Relaxed structures from a DFT study of a vacancy of Ga in GaAs (F-43m)

They can include metastable forms, forms that only their symmetry keeps from distorting, and reference structures, such as a clean host or a free molecule. Many lattices were held, and may come from another functional. Learned potentials proposed many of the starting structures, and made any amorphous part.

A supercell with the defect (108 As and 107 Ga atoms, net moment 3 μB), relaxed in HSE06:
215
Lattice="0 0 -17.0037 17.0042 0 0 0 -17.0043 0" pbc="T T T"
Ga 2.793 -14.219 -16.994
Ga 14.186 -14.186 -16.982
Ga 11.343 -11.343 -17.001
Ga 0.002 -5.661 -17.002
Ga 5.656 -5.656 -17.001
Ga 14.217 -2.794 -16.996
Ga 5.661 -0.003 -17.001
As 1.325 -15.681 -15.677
As 15.679 -1.329 -15.675
As 7.083 -15.588 -15.587
As 12.754 -15.591 -15.579
As 4.23 -12.774 -15.59
As 9.919 -12.755 -15.587
As 15.591 -12.754 -15.58
As 1.416 -9.921 -15.588
As 7.077 -9.926 -15.588
As 12.755 -9.919 -15.587
As 4.249 -7.084 -15.587
As 9.926 -7.077 -15.588
As 15.588 -7.083 -15.587
As 1.418 -4.246 -15.586
As 7.084 -4.249 -15.587
As 12.774 -4.231 -15.59
As 4.246 -1.418 -15.586
As 9.921 -1.416 -15.588
Ga 2.792 -16.993 -14.212
Ga 0.008 -14.218 -14.21
Ga 5.66 -14.175 -14.173
Ga 11.336 -14.17 -14.168
Ga 2.83 -11.345 -14.174
Ga 8.5 -11.338 -14.172
Ga 14.17 -11.337 -14.168
Ga 0.001 -8.502 -14.172
Ga 5.665 -8.503 -14.172
Ga 11.338 -8.5 -14.172
Ga 2.833 -5.664 -14.172
Ga 8.503 -5.665 -14.172
Ga 14.176 -5.66 -14.172
Ga 5.664 -2.832 -14.172
Ga 11.345 -2.83 -14.174
Ga 16.996 -2.793 -14.211
Ga 8.502 -0.001 -14.172
Ga 14.217 -0.007 -14.209
As 4.233 -15.593 -12.772
As 9.919 -15.588 -12.754
As 15.588 -15.587 -12.754
As 1.414 -12.774 -12.773
As 7.079 -12.755 -12.756
As 12.753 -12.753 -12.752
As 4.248 -9.925 -12.756
As 9.918 -9.918 -12.754
As 15.588 -9.919 -12.754
As 1.417 -7.084 -12.755
As 7.085 -7.085 -12.754
As 12.755 -7.079 -12.756
As 4.251 -4.251 -12.753
As 9.925 -4.248 -12.756
As 15.593 -4.233 -12.771
As 1.418 -1.417 -12.758
As 7.084 -1.417 -12.755
As 12.774 -1.414 -12.773
Ga 11.35 -17.001 -11.348
Ga 2.832 -14.176 -11.344
Ga 8.5 -14.172 -11.337
Ga 14.171 -14.171 -11.338
Ga 5.666 -11.338 -11.338
Ga 11.336 -11.336 -11.336
Ga 17.001 -11.35 -11.348
Ga 2.832 -8.503 -11.339
Ga 8.502 -8.502 -11.337
Ga 14.171 -8.5 -11.337
Ga 0.002 -5.656 -11.348
Ga 5.668 -5.668 -11.336
Ga 11.338 -5.666 -11.338
Ga 2.832 -2.832 -11.34
Ga 8.503 -2.832 -11.338
Ga 14.176 -2.832 -11.344
Ga 0.003 -0.003 -11.342
Ga 5.656 -0.002 -11.349
As 1.417 -15.588 -9.921
As 7.077 -15.59 -9.927
As 12.755 -15.587 -9.919
As 4.249 -12.756 -9.925
As 9.918 -12.754 -9.919
As 15.587 -12.755 -9.919
As 1.416 -9.926 -9.927
As 7.083 -9.92 -9.921
As 12.753 -9.918 -9.919
As 4.25 -7.085 -9.919
As 9.92 -7.083 -9.921
As 15.59 -7.077 -9.927
As 7.085 -4.25 -9.919
As 1.417 -4.249 -9.92
As 12.756 -4.249 -9.925
As 4.249 -1.417 -9.92
As 9.926 -1.416 -9.927
As 15.588 -1.417 -9.921
Ga 8.501 -17.002 -8.504
Ga 0.001 -14.173 -8.503
Ga 5.667 -14.172 -8.504
Ga 11.337 -14.171 -8.501
Ga 2.832 -11.338 -8.504
Ga 8.502 -11.336 -8.502
Ga 14.171 -11.337 -8.501
Ga 5.667 -8.502 -8.503
Ga 11.336 -8.502 -8.502
Ga 17.002 -8.501 -8.503
Ga 2.832 -5.665 -8.501
Ga 8.502 -5.667 -8.502
Ga 14.171 -5.667 -8.504
Ga 0.001 -2.832 -8.502
Ga 5.665 -2.832 -8.501
Ga 11.338 -2.832 -8.504
Ga 2.832 -0.001 -8.502
Ga 14.173 -0.001 -8.503
As 4.25 -15.588 -7.085
As 9.924 -15.589 -7.081
As 15.587 -15.587 -7.084
As 1.417 -12.755 -7.085
As 7.085 -12.754 -7.086
As 12.756 -12.756 -7.08
As 4.25 -9.918 -7.086
As 9.92 -9.92 -7.084
As 15.589 -9.924 -7.08
As 1.416 -7.077 -7.078
As 7.083 -7.083 -7.084
As 12.753 -7.085 -7.086
As 9.918 -4.25 -7.086
As 4.248 -4.248 -7.08
As 15.588 -4.25 -7.085
As 1.416 -1.416 -7.083
As 7.077 -1.416 -7.079
As 12.755 -1.417 -7.085
Ga 5.656 -17.001 -5.654
Ga 2.836 -14.17 -5.667
Ga 8.503 -14.171 -5.667
Ga 14.174 -14.174 -5.662
Ga 0.004 -11.343 -5.661
Ga 5.668 -11.336 -5.669
Ga 11.338 -11.338 -5.667
Ga 2.832 -8.5 -5.666
Ga 8.502 -8.502 -5.668
Ga 14.171 -8.503 -5.667
Ga 5.666 -5.666 -5.666
Ga 11.336 -5.668 -5.668
Ga 17.001 -5.655 -5.654
Ga 2.83 -2.829 -5.659
Ga 8.5 -2.832 -5.666
Ga 14.17 -2.836 -5.667
Ga 0 0.001 -5.663
Ga 11.343 -0.003 -5.661
As 4.252 -12.753 -4.252
As 7.085 -9.918 -4.251
As 9.918 -7.085 -4.251
As 12.753 -4.252 -4.252
As 15.591 -1.423 -4.25
As 1.424 -15.591 -4.25
As 7.085 -15.587 -4.249
As 12.766 -15.591 -4.238
As 9.925 -12.756 -4.249
As 15.591 -12.767 -4.237
As 1.417 -9.919 -4.249
As 12.756 -9.925 -4.249
As 4.249 -7.079 -4.249
As 15.587 -7.085 -4.249
As 1.414 -4.23 -4.23
As 7.079 -4.248 -4.249
As 4.231 -1.414 -4.23
As 9.919 -1.417 -4.249
Ga 0.02 -14.187 -2.817
Ga 5.666 -14.171 -2.833
Ga 11.342 -14.174 -2.83
Ga 2.836 -11.337 -2.834
Ga 8.504 -11.337 -2.833
Ga 14.174 -11.342 -2.83
Ga 0.001 -8.501 -2.831
Ga 5.667 -8.5 -2.833
Ga 11.338 -8.503 -2.833
Ga 2.832 -5.66 -2.829
Ga 8.5 -5.667 -2.833
Ga 14.171 -5.666 -2.833
Ga 0.007 -2.794 -2.788
Ga 5.66 -2.831 -2.829
Ga 11.337 -2.836 -2.834
Ga 2.794 -0.007 -2.787
Ga 8.501 -0.001 -2.831
Ga 14.187 -0.02 -2.818
As 4.249 -15.587 -1.416
As 9.92 -15.587 -1.417
As 15.608 -15.609 -1.394
As 1.424 -12.755 -1.413
As 7.085 -12.755 -1.417
As 12.766 -12.766 -1.413
As 4.25 -9.919 -1.417
As 9.924 -9.924 -1.415
As 15.587 -9.92 -1.417
As 1.417 -7.083 -1.417
As 7.077 -7.077 -1.415
As 12.755 -7.085 -1.417
As 4.233 -4.233 -1.411
As 9.919 -4.25 -1.417
As 15.587 -4.249 -1.417
As 7.083 -1.417 -1.416
As 12.754 -1.423 -1.414
As 1.328 -1.329 -1.326
Ga 8.501 -14.173 0.001
Ga 5.655 -11.35 -0.004
Ga -0.001 -11.342 -0.002
Ga 2.832 -8.502 0
Ga 8.501 -8.501 -0.002
Ga 14.173 -8.501 0.001
Ga 11.35 -5.656 -0.004
Ga 2.793 -2.793 -0.01
Ga 8.502 -2.832 0.001
Ga 11.341 0.001 -0.001

A supercell with the defect (108 As and 107 Ga atoms, net moment 1 μB), relaxed in HSE06:
215
Lattice="0 0 -17.0037 17.0042 0 0 0 -17.0043 0" pbc="T T T"
Ga 14.169 -14.181 -16.985
Ga 11.339 -11.339 -17.002
Ga 14.174 -8.501 -17.002
Ga 5.656 -5.656 -17
Ga 14.229 -2.794 -16.977
Ga 5.661 -0.005 -16.997
As 15.709 -1.31 -15.712
As 1.381 -15.633 -15.623
As 7.084 -15.589 -15.587
As 12.758 -15.598 -15.575
As 4.234 -12.773 -15.588
As 9.92 -12.756 -15.587
As 15.586 -12.752 -15.587
As 1.417 -9.921 -15.587
As 7.077 -9.927 -15.587
As 12.754 -9.919 -15.587
As 4.249 -7.085 -15.586
As 9.924 -7.078 -15.588
As 15.587 -7.083 -15.586
As 1.417 -4.247 -15.587
As 7.084 -4.249 -15.586
As 12.771 -4.235 -15.593
As 4.24 -1.429 -15.597
As 9.922 -1.417 -15.587
Ga 5.662 -14.179 -14.172
Ga 11.339 -14.173 -14.169
Ga 16.991 -14.203 -14.194
Ga 2.829 -11.345 -14.175
Ga 8.501 -11.339 -14.171
Ga 14.17 -11.335 -14.168
Ga 0 -8.5 -14.171
Ga 5.666 -8.504 -14.171
Ga 11.338 -8.499 -14.171
Ga 2.831 -5.663 -14.173
Ga 8.503 -5.666 -14.171
Ga 14.175 -5.658 -14.172
Ga 5.662 -2.832 -14.174
Ga 11.348 -2.832 -14.175
Ga 16.978 -2.792 -14.23
Ga 2.81 -0.016 -14.194
Ga 8.503 -0.002 -14.171
Ga 14.231 -0.024 -14.223
As 4.237 -15.595 -12.767
As 9.919 -15.588 -12.754
As 15.583 -15.597 -12.753
As 1.416 -12.773 -12.77
As 7.079 -12.757 -12.755
As 12.753 -12.754 -12.753
As 4.248 -9.926 -12.756
As 9.918 -9.919 -12.754
As 15.588 -9.919 -12.754
As 1.418 -7.085 -12.755
As 7.085 -7.085 -12.753
As 12.756 -7.079 -12.755
As 4.25 -4.251 -12.753
As 9.926 -4.249 -12.757
As 15.597 -4.234 -12.773
As 1.407 -1.429 -12.764
As 7.084 -1.418 -12.756
As 12.778 -1.416 -12.778
Ga 11.353 -17.002 -11.351
Ga 2.832 -14.179 -11.342
Ga 8.5 -14.172 -11.337
Ga 14.17 -14.173 -11.338
Ga 5.667 -11.338 -11.337
Ga 11.336 -11.336 -11.337
Ga 17 -11.348 -11.346
Ga 2.833 -8.504 -11.338
Ga 8.502 -8.501 -11.337
Ga 14.171 -8.499 -11.337
Ga 0.004 -5.656 -11.348
Ga 5.667 -5.667 -11.337
Ga 11.339 -5.666 -11.338
Ga 2.83 -2.832 -11.342
Ga 8.504 -2.834 -11.339
Ga 14.178 -2.833 -11.347
Ga 0.006 -0.005 -11.342
Ga 5.659 -0.006 -11.345
As 1.417 -15.589 -9.92
As 7.077 -15.589 -9.927
As 12.755 -15.589 -9.92
As 4.249 -12.757 -9.925
As 9.917 -12.753 -9.92
As 15.588 -12.756 -9.92
As 1.416 -9.927 -9.927
As 7.084 -9.92 -9.92
As 12.753 -9.917 -9.92
As 4.25 -7.085 -9.919
As 9.92 -7.083 -9.92
As 15.59 -7.077 -9.927
As 7.085 -4.251 -9.919
As 1.418 -4.249 -9.92
As 12.757 -4.248 -9.926
As 4.248 -1.418 -9.92
As 9.927 -1.417 -9.928
As 15.588 -1.417 -9.922
Ga 0.001 -14.174 -8.501
Ga 5.667 -14.172 -8.504
Ga 11.334 -14.173 -8.506
Ga 2.833 -11.339 -8.503
Ga 8.502 -11.335 -8.502
Ga 14.173 -11.334 -8.506
Ga -0.001 -8.499 -8.505
Ga 5.667 -8.501 -8.502
Ga 11.336 -8.501 -8.502
Ga 2.833 -5.666 -8.501
Ga 8.502 -5.667 -8.502
Ga 14.172 -5.666 -8.504
Ga 0.001 -2.832 -8.502
Ga 5.665 -2.834 -8.5
Ga 11.34 -2.833 -8.504
Ga 2.832 -0.002 -8.501
Ga 8.5 0.001 -8.505
Ga 14.174 -0.002 -8.502
As 4.25 -15.588 -7.085
As 9.92 -15.588 -7.084
As 15.588 -15.588 -7.083
As 1.417 -12.756 -7.084
As 7.084 -12.753 -7.087
As 12.752 -12.752 -7.093
As 4.25 -9.919 -7.086
As 9.92 -9.92 -7.084
As 15.588 -9.92 -7.084
As 1.416 -7.078 -7.08
As 7.084 -7.083 -7.084
As 12.753 -7.083 -7.087
As 4.247 -4.249 -7.078
As 9.919 -4.25 -7.085
As 15.588 -4.25 -7.085
As 1.417 -1.417 -7.082
As 7.076 -1.417 -7.078
As 12.756 -1.417 -7.084
Ga 5.653 -17.003 -5.652
Ga 2.835 -14.173 -5.665
Ga 8.498 -14.173 -5.67
Ga 14.169 -14.17 -5.672
Ga 0.002 -11.339 -5.665
Ga 5.667 -11.336 -5.668
Ga 11.338 -11.338 -5.666
Ga 2.833 -8.499 -5.666
Ga 8.502 -8.501 -5.668
Ga 14.173 -8.498 -5.67
Ga 5.666 -5.666 -5.666
Ga 11.337 -5.666 -5.667
Ga 17.001 -5.657 -5.656
Ga 2.829 -2.832 -5.656
Ga 8.5 -2.833 -5.664
Ga 14.175 -2.834 -5.664
Ga 11.339 -0.003 -5.665
Ga 17.002 -0.002 -5.66
As 4.251 -12.754 -4.251
As 9.911 -12.752 -4.252
As 1.417 -9.919 -4.25
As 7.084 -9.917 -4.251
As 12.752 -9.911 -4.252
As 9.917 -7.083 -4.251
As 12.754 -4.251 -4.25
As 1.429 -15.599 -4.246
As 7.084 -15.589 -4.249
As 12.757 -15.583 -4.247
As 15.581 -12.759 -4.247
As 4.249 -7.079 -4.248
As 15.588 -7.084 -4.248
As 1.411 -4.235 -4.232
As 7.078 -4.248 -4.247
As 4.226 -1.416 -4.225
As 9.92 -1.417 -4.248
As 15.599 -1.431 -4.244
Ga 0.019 -14.181 -2.835
Ga 5.665 -14.173 -2.834
Ga 11.332 -14.17 -2.835
Ga 2.835 -11.335 -2.835
Ga 8.498 -11.334 -2.832
Ga 14.17 -11.333 -2.835
Ga 0.002 -8.501 -2.831
Ga 5.667 -8.499 -2.833
Ga 11.335 -8.498 -2.831
Ga 2.832 -5.658 -2.829
Ga 8.5 -5.666 -2.832
Ga 14.174 -5.663 -2.83
Ga 0.029 -2.792 -2.773
Ga 5.656 -2.833 -2.826
Ga 11.34 -2.834 -2.83
Ga 2.779 -0.026 -2.771
Ga 8.502 -0.002 -2.83
Ga 14.173 -0.025 -2.832
As 4.249 -15.599 -1.421
As 9.921 -15.588 -1.417
As 15.576 -15.587 -1.428
As 1.417 -12.752 -1.419
As 7.084 -12.756 -1.416
As 12.757 -12.759 -1.423
As 4.25 -9.919 -1.417
As 9.92 -9.92 -1.417
As 15.587 -9.92 -1.417
As 1.418 -7.083 -1.417
As 7.077 -7.076 -1.415
As 12.756 -7.084 -1.417
As 4.231 -4.234 -1.407
As 9.919 -4.25 -1.417
As 15.588 -4.248 -1.416
As 7.082 -1.417 -1.416
As 12.761 -1.43 -1.406
As 1.287 -1.306 -1.29
Ga 2.81 -14.203 -0.013
Ga 8.503 -14.174 0.001
Ga -0.001 -11.338 -0.001
Ga 5.658 -11.348 -0.004
Ga 2.833 -8.5 0
Ga 8.499 -8.499 -0.001
Ga 0.001 -5.661 0.002
Ga 11.348 -5.658 -0.003
Ga 2.773 -2.791 -0.028
Ga 8.502 -2.832 0.001
Ga 11.344 -0.002 -0.002
